Relaxed structures: CsInOS

Hydrostatic pressure was applied to CsInOS. The atoms and the lattice relaxed at each pressure.

CsInOS (Pmm2), at 1.5 GPa, relaxed in PBE (Quantum ESPRESSO):
{"group": "Pmm2", "cell": {"a": 3.614, "b": 4.078, "c": 7.287}, "sites": [["Cs", "1d", 0.5, 0.5, 0.5549], ["In", "1a", 0, 0, 0.9799], ["O", "1c", 0.5, 0, 0.8234], ["S", "1b", 0, 0.5, 0.1717]]}

CsInOS (Pmm2), at 3 GPa, relaxed in PBE (Quantum ESPRESSO):
{"group": "Pmm2", "cell": {"a": 3.573, "b": 4.017, "c": 7.247}, "sites": [["Cs", "1d", 0.5, 0.5, 0.5537], ["In", "1a", 0, 0, 0.98], ["O", "1c", 0.5, 0, 0.8216], ["S", "1b", 0, 0.5, 0.1746]]}

CsInOS (Pmm2), at 4.5 GPa, relaxed in PBE (Quantum ESPRESSO):
{"group": "Pmm2", "cell": {"a": 3.536, "b": 3.961, "c": 7.218}, "sites": [["Cs", "1d", 0.5, 0.5, 0.5528], ["In", "1a", 0, 0, 0.9801], ["O", "1c", 0.5, 0, 0.82], ["S", "1b", 0, 0.5, 0.1771]]}
